Relaxed surfaces of La3InO (Pm-3m)

Miller indices refer to the conventional cell with roughly a = 5.1 Å. A slab's termination, or an adsorbate's site, needn't be the most stable one. Unless it was free, the lattice is the bulk crystal's, which may come from another functional.

A (100) slab (3 In, 9 La and 3 O atoms), relaxed in r2SCAN+rVV10 with the first 5 atoms held:
15
Lattice="5.0618 0 0 0 5.0618 0 0 0 28.2946" pbc="T T F"
In 0 0 12.882
La 2.531 2.531 12.882
La 2.531 0 15.413
La 0 2.531 15.413
O 2.531 2.531 15.413
La 2.531 2.531 7.787
In 0 0 8.11
La 2.531 0 10.347
La 0 2.531 10.347
O 2.531 2.531 10.263
La 2.531 2.531 17.917
In 0 0 18.045
La 2.531 0 20.488
La 0 2.531 20.488
O 2.531 2.531 20.504

A (111) slab (8 In, 24 La and 8 O atoms), relaxed in r2SCAN+rVV10:
40
Lattice="7.1585 0 0 0 12.3989 0 0 0 27.3298" pbc="T T F"
O 0 12.389 8.287
La 1.793 1.051 9.174
La 5.365 1.051 9.174
La 3.579 4.104 9.201
La 1.734 7.234 9.213
La 5.424 7.234 9.213
La 0 10.304 9.171
In 0 4.161 9.412
In 3.579 10.293 9.435
O 3.579 2.116 10.716
O 0 8.225 10.748
In 3.579 6.195 12.111
In 0 0.005 12.161
La 3.579 0.028 12.193
La 1.802 3.111 12.212
La 5.357 3.111 12.212
La 0 6.199 12.231
La 1.775 9.275 12.21
La 5.384 9.275 12.21
O 3.579 10.353 13.629
O 0 4.113 13.701
La 0 2.039 15.137
La 1.805 5.19 15.12
La 5.354 5.19 15.12
La 3.579 8.267 15.099
La 1.778 11.355 15.118
La 5.381 11.355 15.118
In 3.579 2.062 15.169
In 0 8.27 15.218
O 3.579 6.241 16.582
O 0 12.35 16.614
In 0 4.172 17.894
In 3.579 10.305 17.918
La 1.845 7.231 18.117
La 5.314 7.231 18.117
La 0 10.361 18.128
La 1.786 1.015 18.156
La 5.372 1.015 18.156
La 3.579 4.162 18.158
O 3.579 2.076 19.043

A (110) slab (6 In, 18 La and 6 O atoms), relaxed in r2SCAN+rVV10:
30
Lattice="7.1585 0 0 0 10.1237 0 0 0 26.3778" pbc="T T F"
La 1.806 7.593 7.978
La 5.352 7.593 7.978
La 3.579 0.179 9.513
La 3.579 4.883 9.513
O 3.579 7.593 9.633
O 3.579 2.531 9.738
In 0 5.27 9.676
In 0 9.916 9.676
La 1.757 2.531 11.366
La 5.401 2.531 11.366
La 1.85 7.593 11.471
La 5.309 7.593 11.471
La 0 0 13.189
In 3.579 0 13.189
O 0 2.531 13.157
La 0 5.062 13.189
In 3.579 5.062 13.189
O 0 7.593 13.221
La 1.85 2.531 14.907
La 5.309 2.531 14.907
La 1.757 7.593 15.012
La 5.401 7.593 15.012
O 3.579 7.593 16.64
In 0 0.208 16.702
O 3.579 2.531 16.745
In 0 4.854 16.702
La 3.579 5.241 16.865
La 3.579 9.945 16.865
La 1.806 2.531 18.4
La 5.352 2.531 18.4

A (221) slab (7 In, 21 La and 7 O atoms), relaxed in r2SCAN+rVV10 with the first 12 atoms held:
35
Lattice="7.1585 0 0 3.5793 10.7378 0 0 0 27.4509" pbc="T T F"
In 3.579 8.352 12.038
La 7.159 8.352 12.038
O 3.579 0 12.882
La 1.79 5.369 12.882
La 5.369 5.369 12.882
La 3.579 2.386 13.725
In 7.159 2.386 13.725
O 3.579 4.772 14.569
La 5.369 10.141 14.569
La 8.948 10.141 14.569
La 3.579 7.159 15.413
In 7.159 7.159 15.413
La 1.774 1.839 7.971
La 5.384 1.839 7.971
La 3.579 9.577 8.502
In 7.159 9.673 8.741
La 5.413 6.431 9.418
La 8.904 6.431 9.418
O 7.159 1.148 9.542
In 3.579 3.563 10.347
La 7.159 3.563 10.507
La 1.773 0.577 11.223
La 5.385 0.577 11.223
O 7.159 6.044 11.182
La 1.806 4.153 16.281
La 5.352 4.153 16.281
O 3.579 9.595 16.334
In 3.579 1.102 16.945
La 7.159 1.263 17.267
O 7.159 3.699 17.804
La 5.383 8.873 18.045
La 8.934 8.873 18.045
In 3.579 6.044 18.52
La 7.159 5.656 19.138
O 7.159 7.864 19.109
